Relaxed point defects in In12Ga4Ir2O15 (Pnn2)

Each is one defect in a periodic cell, named by the atoms that it adds and removes. Nearby atoms may have rearranged, and its site needn't be the most stable one. Unless it was free, the lattice is the bulk crystal's, which may come from another functional.

O in place of one In atom (Ga16In47Ir8O61, charge -3), loosely relaxed in r2SCAN:
132
Lattice="-6.834 0 7.4884 6.834 0 7.4884 0 19.6225 0" pbc="T T T"
In 0.137 7.474 1.624
In 0.187 2.476 1.664
O 1.493 11.057 1.656
In -0.192 12.395 1.682
In -0.049 17.26 1.848
O -1.619 5.929 2.102
O 1.585 13.788 2.072
O 1.777 1.43 2.512
O -2.32 1.353 3.624
O -0.099 3.751 3.624
Ga -1.634 4.853 3.615
In 1.741 5.021 3.616
Ir -1.823 11.908 3.649
In -1.852 14.582 3.587
O 0.06 18.705 3.634
Ga -1.932 19.198 3.618
O -3.231 3.864 3.652
Ir 1.77 7.715 3.654
In -3.305 9.747 3.714
In 0.224 9.981 3.669
Ga 1.546 14.711 3.697
O 0.012 15.816 3.653
Ga 1.602 0.097 3.773
O 3.109 15.75 3.76
O 2.993 18.507 3.804
O -1.623 5.8 5.231
O 1.636 1.216 5.277
O 1.548 13.732 5.28
In -3.624 17.047 5.344
O -1.93 18.349 5.309
In -3.251 2.372 5.353
In 3.515 2.357 5.445
In 0.073 2.657 5.511
In -3.312 7.147 5.511
In 3.503 7.234 5.517
In -0.194 17.133 5.452
O 5.045 18.411 5.528
In 3.25 12.234 5.608
In -3.568 12.28 5.593
In -0.23 12.364 5.644
In 3.246 17.194 5.611
In 0.114 7.392 5.681
O 1.466 11.016 5.658
O -1.915 15.557 5.733
O -5.002 4.039 5.804
O 1.729 4.066 5.779
O 5.003 15.642 5.789
O -1.744 8.515 5.961
O 5.096 8.572 5.97
In 0.494 0.133 7.393
Ir -1.612 2.096 7.408
Ir 5.147 2.482 7.412
In -1.672 4.74 7.411
Ga -5.061 4.938 7.409
Ga 1.776 4.945 7.403
In 5.177 4.976 7.424
O 0.164 5.964 7.402
O -6.591 6.052 7.405
O -3.506 6.076 7.408
O 3.244 6.182 7.409
O 1.041 8.443 7.396
O -5.775 8.504 7.399
Ga -1.848 9.689 7.399
Ga 5.001 9.753 7.394
Ga 1.431 10.22 7.397
Ga -5.36 10.268 7.404
O -3.396 10.703 7.408
O 3.411 10.711 7.401
O -0.501 10.939 7.398
O 6.35 11 7.403
O -3.394 13.539 7.407
O 3.478 13.547 7.404
O -0.369 13.65 7.406
O 6.551 13.708 7.407
Ga -1.908 14.762 7.403
In 1.559 14.79 7.406
Ga 4.961 14.759 7.409
In -5.217 14.852 7.428
Ir 1.424 17.321 7.412
Ir -5.11 17.41 7.403
In -3.034 19.378 7.383
In 5.345 19.586 7.439
O -6.387 19.057 7.933
O -1.727 8.503 8.822
O 5.111 8.559 8.806
O -4.997 4.029 9.002
O 1.728 4.069 9.028
O 4.992 15.65 9.018
In 0.126 7.394 9.116
O 1.464 11.012 9.138
O -1.932 15.565 9.072
In 3.252 12.22 9.197
In -3.563 12.262 9.214
In -0.23 12.356 9.16
In 0.08 2.65 9.3
In -3.301 7.157 9.303
In 3.512 7.252 9.297
In 3.202 17.177 9.251
In 3.521 2.353 9.381
In -0.216 17.149 9.351
O 4.961 18.385 9.364
In -3.223 2.364 9.48
O 1.548 13.725 9.526
In -3.635 17.068 9.493
O -1.944 18.36 9.529
O 1.646 1.243 9.616
O -1.618 5.803 9.583
Ga 1.592 0.098 11.094
In -3.306 9.745 11.134
In 0.224 9.979 11.139
Ga 1.539 14.693 11.111
O 3.099 15.737 11.07
O 2.955 18.486 11.075
O -2.281 1.365 11.223
O -0.093 3.761 11.184
O -3.224 3.866 11.167
Ga -1.635 4.86 11.2
In 1.746 5.032 11.178
Ir 1.77 7.719 11.154
Ir -1.821 11.903 11.16
In -1.866 14.573 11.203
O 0.005 15.804 11.15
O 0.047 18.708 11.188
Ga -1.901 19.207 11.232
O 1.744 1.364 12.43
O -1.615 5.926 12.719
O 1.574 13.788 12.742
In -0.03 17.162 12.95
In 0.156 2.537 13.134
In -0.192 12.394 13.13
In 0.125 7.472 13.178
O 1.498 11.059 13.153

O in place of one In atom (Ga16In47Ir8O61, charge +2, atomic moments summing to 0.9 μB), loosely relaxed in r2SCAN:
132
Lattice="-6.834 0 7.4884 6.834 0 7.4884 0 19.6225 0" pbc="T T T"
In 0.16 7.451 1.628
In 0.129 2.583 1.719
O 1.512 11.058 1.663
In -0.178 12.383 1.675
O -1.612 5.777 2.036
O 1.589 13.837 2.03
In -0.22 17.266 1.982
O 1.685 1.322 2.302
O -0.08 3.749 3.628
In 1.768 5.049 3.629
O 2.881 18.439 3.599
Ga 1.542 0.095 3.676
O -2.388 1.353 3.731
O -3.214 3.854 3.681
Ga -1.621 4.87 3.654
Ir 1.819 7.704 3.658
In -3.22 9.725 3.657
In 0.31 9.999 3.674
Ir -1.775 11.924 3.675
In -1.801 14.555 3.686
Ga 1.546 14.674 3.685
O 3.134 15.719 3.666
O 0.051 15.869 3.704
O -0.048 18.715 3.72
Ga -2.031 19.204 3.723
O 1.661 1.214 5.162
In 3.54 2.356 5.314
O -1.589 5.801 5.258
O 1.597 13.8 5.314
In -3.298 2.424 5.421
In -3.663 16.991 5.448
In 3.196 17.053 5.404
O 4.84 18.46 5.388
In 0.104 2.656 5.487
In -3.265 7.196 5.532
In -0.157 17.195 5.525
O -2.003 18.393 5.512
In 3.522 7.169 5.559
In -3.534 12.235 5.62
In 3.307 12.252 5.624
In 0.168 7.427 5.702
O 1.534 11.035 5.663
In -0.163 12.356 5.669
O -5.007 3.991 5.833
O 1.831 3.963 5.806
O -1.872 15.666 5.811
O 5.035 15.711 5.8
O -1.682 8.533 5.975
O 5.102 8.533 5.969
In 0.45 0.239 7.443
Ir -1.559 2.163 7.414
Ir 5.111 2.177 7.41
In -1.636 4.803 7.417
In 5.224 4.811 7.418
Ga 1.794 4.887 7.414
Ga -5.018 4.955 7.411
O 0.231 5.94 7.413
O -6.607 5.963 7.41
O 3.339 6.004 7.418
O -3.479 6.073 7.416
O 1.167 8.431 7.407
O -5.759 8.472 7.407
Ga -1.799 9.717 7.403
Ga 5.026 9.722 7.403
Ga -5.345 10.248 7.415
Ga 1.511 10.227 7.409
O -3.364 10.719 7.418
O 3.472 10.744 7.415
O -0.435 10.96 7.411
O 6.37 10.99 7.414
O -3.366 13.591 7.42
O 3.502 13.621 7.419
O -0.272 13.72 7.416
O 6.571 13.762 7.419
Ga -1.852 14.729 7.419
Ga 4.99 14.792 7.422
In -5.201 14.85 7.425
In 1.63 14.857 7.42
Ir 1.633 17.515 7.415
Ir -5.375 17.587 7.411
O -6.454 19.072 7.364
In 3.667 19.436 7.414
In -2.72 19.465 7.41
O -1.667 8.516 8.815
O 5.122 8.51 8.811
O -5.01 3.988 8.99
O 1.829 3.961 9.024
O -1.871 15.663 9.028
O 5.033 15.708 9.044
In 0.18 7.43 9.115
O 1.528 11.033 9.156
In -3.533 12.222 9.217
In 3.304 12.241 9.21
In -0.165 12.355 9.161
In 0.089 2.671 9.346
In -3.256 7.207 9.3
In 3.538 7.179 9.28
In -0.163 17.183 9.306
O -2.003 18.391 9.308
In -3.305 2.421 9.4
In -3.666 16.991 9.382
In 3.196 17.054 9.43
O 4.846 18.456 9.435
In 3.535 2.355 9.506
O 1.594 13.8 9.523
O 1.641 1.207 9.637
O -1.591 5.8 9.569
Ga 1.535 0.097 11.137
O -2.381 1.352 11.087
O -3.217 3.853 11.143
In -1.802 14.552 11.148
O 0.047 15.871 11.134
O -0.051 18.713 11.111
Ga -2.032 19.202 11.095
O -0.084 3.76 11.201
Ga -1.63 4.875 11.174
In 1.771 5.054 11.198
Ir 1.818 7.709 11.164
In -3.215 9.72 11.219
In 0.31 9.999 11.156
Ir -1.772 11.922 11.16
Ga 1.542 14.675 11.152
O 3.131 15.719 11.168
O 2.879 18.445 11.223
O 1.686 1.345 12.49
O -1.617 5.78 12.795
O 1.587 13.841 12.809
In -0.228 17.273 12.851
In 0.132 2.589 13.104
In 0.146 7.453 13.186
O 1.516 11.06 13.166
In -0.176 12.383 13.161

O in place of one In atom (Ga16In47Ir8O61, charge -2, atomic moments summing to 0.8 μB), loosely relaxed in r2SCAN:
132
Lattice="-6.834 0 7.4884 6.834 0 7.4884 0 19.6225 0" pbc="T T T"
O 0.363 18.934 0.415
In 0.138 7.474 1.623
O 1.496 11.067 1.648
In 0.175 2.501 1.679
In -0.188 12.399 1.672
In -0.097 17.217 1.921
O 1.586 13.815 2.049
O -1.618 5.917 2.096
O 1.763 1.398 2.474
O -2.336 1.356 3.647
O -0.099 3.751 3.626
Ga -1.635 4.858 3.62
In 1.74 5.032 3.623
Ir -1.813 11.908 3.645
In -1.85 14.568 3.6
O -3.231 3.864 3.659
Ir 1.775 7.718 3.654
In -3.285 9.738 3.702
In 0.236 9.982 3.665
Ga 1.554 14.698 3.693
O 0.02 15.821 3.662
O 3.105 15.759 3.738
O 0.042 18.698 3.666
Ga -1.953 19.206 3.666
Ga 1.594 0.099 3.771
O 2.983 18.504 3.776
O -1.62 5.797 5.238
O 1.64 1.221 5.268
O 1.556 13.74 5.281
In -3.264 2.383 5.371
In 3.517 2.378 5.441
In -3.629 17.02 5.363
O -1.954 18.364 5.376
In 0.069 2.661 5.51
In -3.309 7.15 5.514
In 3.504 7.233 5.52
In -0.196 17.145 5.482
O 5.024 18.413 5.508
In 3.259 12.229 5.608
In -3.561 12.265 5.589
In -0.221 12.356 5.645
In 3.234 17.181 5.583
In 0.118 7.396 5.682
O 1.475 11.017 5.658
O -1.914 15.575 5.737
O -5.001 4.024 5.812
O 1.732 4.056 5.784
O 5.005 15.648 5.776
O -1.74 8.519 5.956
O 5.097 8.573 5.966
In 0.579 0.165 7.402
Ir -1.602 2.105 7.415
Ir 5.142 2.469 7.418
In -1.669 4.749 7.415
Ga -5.059 4.938 7.411
Ga 1.776 4.942 7.407
In 5.179 4.965 7.421
O -6.591 6.045 7.406
O 0.167 5.961 7.403
O -3.504 6.072 7.409
O 3.25 6.168 7.409
O 1.051 8.441 7.395
O -5.778 8.506 7.398
Ga -1.843 9.691 7.396
Ga 5.007 9.752 7.393
Ga 1.44 10.217 7.396
Ga -5.36 10.27 7.399
O -3.392 10.711 7.401
O 3.419 10.718 7.399
O -0.495 10.942 7.396
O 6.35 11.009 7.398
O -3.391 13.552 7.397
O 3.488 13.558 7.404
O -0.358 13.658 7.404
O 6.564 13.728 7.397
In -5.203 14.845 7.393
Ga -1.897 14.755 7.4
In 1.571 14.792 7.407
Ga 4.966 14.764 7.399
Ir 1.451 17.333 7.415
Ir -5.181 17.439 7.394
In -2.9 19.371 7.438
In 5.231 19.566 7.444
O -1.724 8.504 8.818
O 5.111 8.558 8.805
O -4.997 4.021 9.004
O 1.732 4.056 9.03
O -1.949 15.597 9.049
O 5.034 15.668 9.01
In 0.131 7.398 9.116
O 1.473 11.01 9.137
In 3.261 12.213 9.193
In -3.559 12.258 9.204
In -0.22 12.349 9.156
In 0.077 2.652 9.316
In -3.297 7.16 9.303
In 3.513 7.245 9.294
In -0.216 17.155 9.331
In 3.196 17.174 9.276
In 3.521 2.369 9.396
O 4.951 18.394 9.402
In -3.24 2.383 9.477
O 1.558 13.728 9.516
In -3.652 17.076 9.477
O -1.955 18.38 9.49
O 1.647 1.236 9.62
O -1.616 5.799 9.581
Ga 1.586 0.096 11.099
In -3.292 9.74 11.136
In 0.234 9.98 11.138
Ga 1.543 14.687 11.101
O 3.108 15.736 11.072
O 0.006 15.802 11.125
O 2.945 18.473 11.118
O -2.295 1.371 11.213
O -0.094 3.758 11.194
O -3.228 3.87 11.169
Ga -1.635 4.864 11.2
In 1.746 5.036 11.183
Ir 1.775 7.719 11.155
Ir -1.817 11.908 11.153
In -1.871 14.569 11.179
O 0.032 18.702 11.17
Ga -1.915 19.218 11.216
O 1.739 1.345 12.449
O -1.616 5.917 12.726
O 1.581 13.806 12.744
In -0.07 17.146 12.906
In 0.153 2.535 13.138
O 1.498 11.065 13.149
In -0.192 12.395 13.125
In 0.127 7.471 13.177

Ga in place of one O atom (Ga17In48Ir8O59, charge +1), loosely relaxed in r2SCAN:
132
Lattice="-6.834 0 7.4884 6.834 0 7.4884 0 19.6225 0" pbc="T T T"
In 0.087 7.352 1.505
In 0.105 2.624 1.772
In -0.098 12.26 1.783
In -0.129 17.208 1.884
O -1.631 5.811 2.032
Ga 1.84 9.938 2.082
O 1.61 13.724 2.066
O 1.689 1.298 2.243
O -0.097 3.786 3.636
O -3.221 3.857 3.64
Ga -1.651 4.888 3.639
In 1.74 5.068 3.577
Ir 1.767 7.775 3.562
Ga 1.593 0.101 3.665
O -2.315 1.371 3.665
In -3.34 9.795 3.688
Ir -1.813 11.95 3.719
In -1.791 14.587 3.661
Ga 1.569 14.678 3.681
O 3.139 15.721 3.679
O 0.075 15.843 3.668
O 2.953 18.479 3.678
O 0.036 18.715 3.681
Ga -1.939 19.206 3.682
In 0.097 10.001 4.062
O 1.693 1.306 5.077
O -1.618 5.849 5.226
O 1.591 13.805 5.32
In -3.286 2.387 5.364
In 3.545 2.393 5.356
In -3.593 17.07 5.437
In 3.237 17.067 5.432
O -1.906 18.412 5.426
O 4.926 18.394 5.408
In 0.107 2.644 5.516
In -3.326 7.216 5.519
In -0.123 17.202 5.473
In 3.363 7.125 5.554
In 3.284 12.304 5.612
In 0.091 7.434 5.665
O 1.515 11.042 5.688
In -3.533 12.322 5.657
In -0.183 12.457 5.723
O -5.021 3.993 5.77
O 1.782 4.045 5.768
O 4.919 8.624 5.813
O 5.02 15.635 5.807
O -1.808 15.662 5.793
O -1.746 8.509 6.114
O -6.085 8.346 7.142
Ga -5.302 10.027 7.214
In -6.68 0.08 7.406
In 0.155 0.096 7.397
Ir -1.627 2.125 7.393
Ir 5.195 2.094 7.392
In 5.127 4.723 7.419
In -1.679 4.775 7.386
Ga -5.068 4.927 7.367
Ga 1.738 4.918 7.399
O 0.176 5.985 7.365
O 3.286 6.039 7.396
O -3.545 6.083 7.393
O 1.193 8.442 7.351
Ga 5.063 9.729 7.354
Ga 1.538 10.24 7.432
O 3.516 10.771 7.402
O -3.261 10.926 7.362
O 3.477 13.612 7.425
Ga 5.008 14.747 7.442
Ga -1.84 14.82 7.442
Ir -5.205 17.531 7.427
Ir 1.628 17.543 7.423
In 3.681 19.447 7.409
In -3.141 19.454 7.41
Ga -1.797 9.786 7.468
O 6.484 10.945 7.47
O -0.39 10.981 7.453
O -3.355 13.68 7.459
O 6.57 13.678 7.488
O -0.268 13.756 7.461
In -5.242 14.891 7.456
In 1.633 14.909 7.455
O 5.103 8.475 8.699
O -1.674 8.594 8.904
O -5.046 4.017 8.984
O 1.776 4.003 8.998
In 0.17 7.448 9.065
O 5.006 15.648 9.064
O -1.812 15.675 9.084
In -3.263 7.23 9.248
O 1.577 11.032 9.179
In -3.458 12.307 9.228
In 3.344 12.272 9.202
In -0.118 12.397 9.195
In 0.097 2.617 9.281
In 3.519 7.213 9.257
In -3.287 2.376 9.427
In 3.552 2.361 9.441
In -3.593 17.085 9.42
In 3.236 17.08 9.422
In -0.125 17.219 9.378
O -1.909 18.428 9.413
O 4.926 18.405 9.43
O -1.623 5.829 9.515
O 1.619 13.799 9.551
O 1.687 1.296 9.748
O -2.322 1.379 11.146
O -0.118 3.777 11.146
O -3.252 3.873 11.121
Ga -1.665 4.877 11.104
In 1.767 5.042 11.121
Ir 1.783 7.701 11.119
In 0.339 10.019 11.129
Ga 1.592 0.094 11.164
Ir -1.724 11.949 11.204
In -1.781 14.599 11.193
Ga 1.575 14.684 11.184
O 3.146 15.728 11.177
O 0.077 15.851 11.179
O 2.953 18.475 11.172
O 0.032 18.716 11.167
Ga -1.941 19.213 11.164
In -2.951 9.66 11.499
O 1.695 1.285 12.586
O -1.717 5.839 12.7
O 1.589 13.788 12.823
In 0.107 2.626 13.017
In -0.025 7.307 12.989
O 1.554 10.964 13.049
In -0.124 17.199 12.967
In -0.131 12.372 13.208
O 0.137 5.855 14.821

Ga in place of one O atom (Ga17In48Ir8O59, charge +3), loosely relaxed in r2SCAN:
132
Lattice="-6.834 0 7.4884 6.834 0 7.4884 0 19.6225 0" pbc="T T T"
In 0.212 7.284 1.569
O 1.462 11.021 1.624
In -0.18 12.466 1.665
In 0.116 2.629 1.795
In -0.119 17.194 1.878
O -1.56 5.858 2.064
O 1.578 13.787 2.05
O 1.699 1.292 2.229
In -0.261 9.815 3.083
O -2.285 1.375 3.647
O -3.206 3.868 3.64
Ga -1.631 4.869 3.644
Ga 1.602 0.099 3.655
O -0.074 3.791 3.666
In 1.77 5.043 3.697
Ir 1.78 7.816 3.698
Ir -1.831 11.926 3.657
In -1.795 14.599 3.706
Ga 1.56 14.666 3.69
O 3.121 15.706 3.684
O 0.066 15.821 3.692
O 2.961 18.475 3.663
O 0.047 18.706 3.665
Ga -1.922 19.207 3.655
O 1.716 1.32 5.058
Ga 1.676 9.828 5.147
O -1.625 5.836 5.236
In -3.261 2.358 5.35
O 1.585 13.65 5.286
In 3.577 2.366 5.361
In -3.596 17.091 5.415
In 3.233 17.089 5.414
O -1.901 18.406 5.401
O 4.926 18.415 5.411
In 0.128 2.624 5.541
In -3.33 7.221 5.535
In 3.547 7.163 5.544
In -0.126 17.213 5.464
In -3.539 12.319 5.647
In -0.161 12.291 5.623
In 3.324 12.262 5.614
In 0.044 7.302 5.672
O -5.023 3.992 5.769
O 1.789 4.075 5.795
O -1.83 15.636 5.783
O 4.997 15.649 5.769
O -1.702 8.498 6.065
O 5.088 8.488 6.098
In -6.665 0.089 7.433
In 0.163 0.076 7.418
Ir -1.62 2.105 7.4
Ir 5.22 2.114 7.403
In -1.674 4.728 7.393
In 5.157 4.739 7.385
Ga -5.045 4.875 7.376
Ga 1.786 4.95 7.425
O -6.629 5.926 7.369
O 0.171 5.966 7.414
O -3.527 6.051 7.386
O 3.328 6.095 7.436
O -5.687 8.428 7.405
O 1.144 8.431 7.375
Ga -1.764 9.753 7.42
Ga 4.984 9.75 7.439
Ga -5.343 10.227 7.389
O -3.319 10.761 7.424
O -0.256 10.915 7.447
O 6.325 10.994 7.386
O -3.375 13.61 7.427
O 3.476 13.588 7.4
O -0.294 13.664 7.38
O 6.552 13.742 7.399
Ga -1.85 14.766 7.417
Ga 4.973 14.8 7.409
In -5.226 14.917 7.397
In 1.583 14.891 7.392
Ir -5.205 17.537 7.418
Ir 1.629 17.518 7.41
In -3.138 19.443 7.41
In 3.71 19.44 7.407
O 3.333 10.696 7.479
Ga 1.516 10.123 7.873
O -1.789 8.591 8.912
O 5.262 8.635 8.946
O -5.037 4.046 9.025
O 1.793 4.022 9.016
O -1.824 15.623 9.059
O 5.006 15.63 9.061
In 0.083 7.348 9.155
In -3.591 12.299 9.216
In 3.287 12.395 9.25
In -0.174 12.45 9.198
In 0.119 2.614 9.274
In -3.368 7.106 9.251
In 3.592 7.225 9.338
In -3.272 2.364 9.44
In 3.561 2.363 9.433
In -3.6 17.072 9.41
In 3.243 17.078 9.403
In -0.128 17.201 9.362
O -1.907 18.399 9.407
O 4.94 18.403 9.398
O 1.535 11.039 9.477
O 1.575 13.81 9.525
O -1.646 5.835 9.554
O 1.703 1.279 9.709
In -2.994 9.658 10.725
Ga 1.602 0.087 11.135
O -2.296 1.377 11.143
O -0.094 3.764 11.143
O -3.229 3.875 11.148
Ga -1.631 4.861 11.146
In 1.771 5.031 11.144
Ir 1.762 7.716 11.146
Ir -1.789 11.922 11.146
O 2.968 18.474 11.144
Ga -1.929 19.207 11.15
In 3.334 9.867 11.236
In -1.81 14.599 11.167
Ga 1.559 14.72 11.168
O 3.143 15.724 11.159
O 0.047 15.845 11.162
O 0.04 18.707 11.152
In 0.219 9.986 11.253
O 1.718 1.286 12.548
O -1.621 5.828 12.731
O 1.589 13.787 12.777
In 0.122 2.592 13.006
In -0.127 17.223 12.953
In -0.168 12.41 13.146
In 0.122 7.407 13.185
O 1.533 11.03 13.151

Ga in place of one O atom (Ga17In48Ir8O59, charge +5), loosely relaxed in r2SCAN:
132
Lattice="-6.834 0 7.4884 6.834 0 7.4884 0 19.6225 0" pbc="T T T"
O -0.094 10.894 0.109
In 0.195 7.244 1.533
In -0.244 12.507 1.702
In 0.093 2.642 1.785
In -0.103 17.213 1.855
O -1.596 5.864 2.03
O 1.604 13.595 2.059
O 1.677 1.294 2.18
In -0.439 9.711 3.293
Ga 1.605 0.111 3.623
O -2.262 1.392 3.619
O -0.111 3.811 3.648
O -3.253 3.851 3.594
Ga -1.688 4.848 3.592
O 3.131 15.691 3.633
O 0.104 15.807 3.633
O 2.961 18.482 3.629
O 0.059 18.703 3.637
Ga -1.91 19.222 3.63
In 1.748 5.016 3.69
Ir 1.734 7.777 3.664
Ir -1.812 11.946 3.687
In -1.768 14.643 3.699
Ga 1.58 14.641 3.672
O 1.703 1.357 5.004
O -1.749 5.827 5.183
In -3.27 2.35 5.321
In 3.578 2.344 5.341
O 1.597 13.722 5.285
Ga 1.646 9.354 5.393
In -3.583 17.135 5.389
In 3.23 17.103 5.374
In -0.096 17.247 5.424
O -1.883 18.427 5.378
In 0.105 2.631 5.52
In 3.599 7.181 5.52
In -3.437 7.255 5.529
In -0.127 7.178 5.568
In -3.518 12.448 5.579
O -5.042 4.004 5.729
In -0.162 12.336 5.682
In 3.371 12.361 5.651
O -1.794 15.66 5.742
O 5.02 15.659 5.742
O 1.726 4.134 5.777
O 1.629 11.099 5.981
O -1.785 8.504 6.126
O 5.164 8.51 6.16
O 1.406 8.634 7.125
Ga -5.247 10.074 7.083
Ga -5.078 4.855 7.346
O -6.665 5.915 7.335
O -5.522 8.313 7.335
In -5.241 14.953 7.335
In -6.63 0.117 7.442
In 0.176 0.103 7.401
Ir -1.633 2.11 7.377
Ir 5.22 2.114 7.384
In -1.734 4.713 7.384
In 5.115 4.725 7.389
Ga 1.746 5.01 7.4
O -3.562 6.041 7.357
O 0.119 6.059 7.39
O 3.309 6.135 7.398
O -3.325 13.656 7.386
O -0.266 13.692 7.405
O 3.487 13.659 7.411
O 6.543 13.697 7.395
Ga -1.791 14.835 7.386
Ga 4.997 14.838 7.389
In 1.598 14.933 7.355
Ir -5.193 17.542 7.394
Ir 1.642 17.544 7.387
In -3.114 19.447 7.395
In 3.732 19.437 7.375
Ga -1.871 9.76 7.501
Ga 5.153 9.775 7.523
O 3.615 10.798 7.625
O -0.431 10.918 7.586
O -3.546 10.74 7.668
Ga 1.597 10.326 7.811
O -5.066 4.081 9.02
O 1.746 4.079 8.981
O -1.89 8.588 8.976
O 5.334 8.625 9.01
O -1.809 15.63 9.049
O 5.038 15.633 9.051
In 0.108 2.626 9.244
In -3.442 7.094 9.207
In -0.042 7.285 9.202
In -3.383 12.49 9.192
In -0.135 12.492 9.233
In 3.348 12.473 9.241
In 3.568 7.255 9.303
In -0.112 17.229 9.336
In 3.554 2.344 9.402
In -3.289 2.357 9.413
In -3.588 17.082 9.386
In 3.255 17.101 9.38
O -1.9 18.413 9.372
O 4.953 18.414 9.373
O -1.712 5.823 9.541
O 1.598 11.111 9.452
O 1.603 13.842 9.528
O 1.693 1.305 9.694
In -3.133 9.733 10.738
Ga 1.604 0.102 11.111
O -2.306 1.384 11.111
O -0.111 3.769 11.115
O -3.261 3.865 11.141
Ga -1.662 4.826 11.123
In 1.751 5.027 11.1
Ir 1.709 7.735 11.071
In 0.103 9.919 11.147
In 3.178 9.972 11.149
Ga 1.578 14.771 11.143
O 2.977 18.495 11.117
O 0.042 18.721 11.123
Ga -1.926 19.22 11.115
Ir -1.779 11.928 11.171
In -1.776 14.643 11.188
O 3.168 15.747 11.15
O 0.063 15.872 11.151
O 1.714 1.281 12.538
O -1.624 5.839 12.686
O 1.593 13.808 12.763
In -0.116 17.279 12.928
O -1.913 18.425 12.865
In 0.116 2.589 12.978
O 1.63 11.01 12.955
In 0.102 7.326 13.122
In -0.104 12.413 13.116

Ga in place of one O atom (Ga17In48Ir8O59, charge -1), relaxed in r2SCAN:
132
Lattice="-6.834 0 7.4884 6.834 0 7.4884 0 19.6225 0" pbc="T T T"
In 0.153 7.459 1.648
In -0.156 12.351 1.674
In 0.101 2.611 1.82
In -0.129 17.197 1.877
O 1.596 13.798 2.041
O -1.572 5.834 2.063
O 1.688 1.282 2.273
O -3.237 3.839 3.645
Ga -1.67 4.882 3.633
In -3.228 9.72 3.574
Ga 1.587 0.086 3.691
O -2.334 1.356 3.653
O -0.127 3.755 3.683
In 1.757 5.049 3.726
Ir 1.764 7.712 3.737
In 0.282 10 3.72
Ir -1.769 11.933 3.668
In -1.789 14.572 3.679
Ga 1.564 14.702 3.657
O 3.152 15.734 3.665
O 0.059 15.867 3.668
O 2.945 18.468 3.676
O 0.028 18.712 3.673
Ga -1.942 19.198 3.672
O 1.678 1.265 5.116
O -1.727 5.806 5.239
O 1.59 13.893 5.312
In -3.289 2.374 5.356
In 3.533 2.375 5.409
In -3.593 17.059 5.429
In 3.234 17.059 5.425
O -1.909 18.392 5.406
O 4.921 18.395 5.416
In -3.414 7.224 5.539
In -0.127 17.194 5.471
In 0.078 2.606 5.552
In -3.525 12.231 5.61
In 3.339 12.38 5.611
In -0.061 7.249 5.666
In 3.551 7.172 5.68
O 1.563 11.214 5.674
In -0.177 12.423 5.665
O 1.778 3.927 5.799
O -5.047 4.003 5.807
O -1.823 15.648 5.791
O 5.022 15.661 5.774
O -1.816 8.544 5.959
O 5.172 8.592 5.961
In -6.659 0.064 7.42
In 0.139 0.072 7.42
Ir -1.673 2.051 7.416
Ir 5.231 2.052 7.415
In -1.803 4.672 7.42
In 5.281 4.683 7.417
Ga -5.079 4.923 7.418
Ga 1.758 4.858 7.416
O 0.056 5.656 7.417
O 3.443 5.674 7.413
O -6.629 5.982 7.411
O -3.55 6.056 7.417
Ga 1.748 8.132 7.398
O -5.636 8.434 7.408
Ga -1.806 9.727 7.401
Ga 5.019 9.771 7.406
Ga -5.316 10.235 7.405
Ga 1.594 10.396 7.407
O -3.363 10.751 7.411
O -0.468 10.998 7.409
O 3.615 10.988 7.41
O 6.446 10.96 7.407
O -3.357 13.592 7.416
O -0.274 13.748 7.415
O 3.47 13.72 7.415
O 6.56 13.715 7.413
Ga -1.864 14.76 7.42
Ga 5.014 14.8 7.414
In -5.213 14.86 7.419
In 1.604 14.92 7.419
Ir -5.205 17.506 7.419
Ir 1.629 17.547 7.419
In -3.182 19.435 7.418
In 3.694 19.432 7.416
O -1.798 8.528 8.829
O 5.181 8.592 8.848
O 1.778 3.921 9.029
O -5.049 4 9.026
O -1.823 15.651 9.046
In 3.55 7.184 9.136
O 1.562 11.21 9.141
O 5.023 15.661 9.054
In -0.053 7.243 9.15
O -5.297 11.023 9.167
In -3.527 12.222 9.216
In -0.176 12.42 9.162
In 3.339 12.372 9.213
In 0.074 2.602 9.283
In -3.406 7.237 9.289
In 3.53 2.368 9.418
In -3.594 17.065 9.41
In 3.237 17.062 9.41
In -0.126 17.195 9.367
O -1.908 18.393 9.436
O 4.923 18.397 9.423
In -3.295 2.368 9.473
O 1.59 13.889 9.521
O -1.728 5.806 9.587
O 1.672 1.256 9.708
Ga 1.594 0.084 11.142
O -0.124 3.753 11.149
In 1.758 5.048 11.101
Ir 1.766 7.709 11.082
In 0.283 9.997 11.098
In -1.789 14.572 11.15
O -2.334 1.357 11.178
O -3.236 3.841 11.181
Ga -1.666 4.88 11.19
Ir -1.77 11.931 11.156
Ga 1.567 14.702 11.176
O 3.155 15.734 11.168
O 0.061 15.866 11.166
O 2.948 18.464 11.163
O 0.031 18.713 11.171
Ga -1.943 19.199 11.171
In -3.233 9.723 11.271
O 1.698 1.289 12.55
O -1.568 5.833 12.761
O 1.599 13.799 12.792
In 0.108 2.611 13.016
In -0.127 17.197 12.957
O 1.541 11.024 13.134
In -0.154 12.352 13.148
In 0.151 7.461 13.17
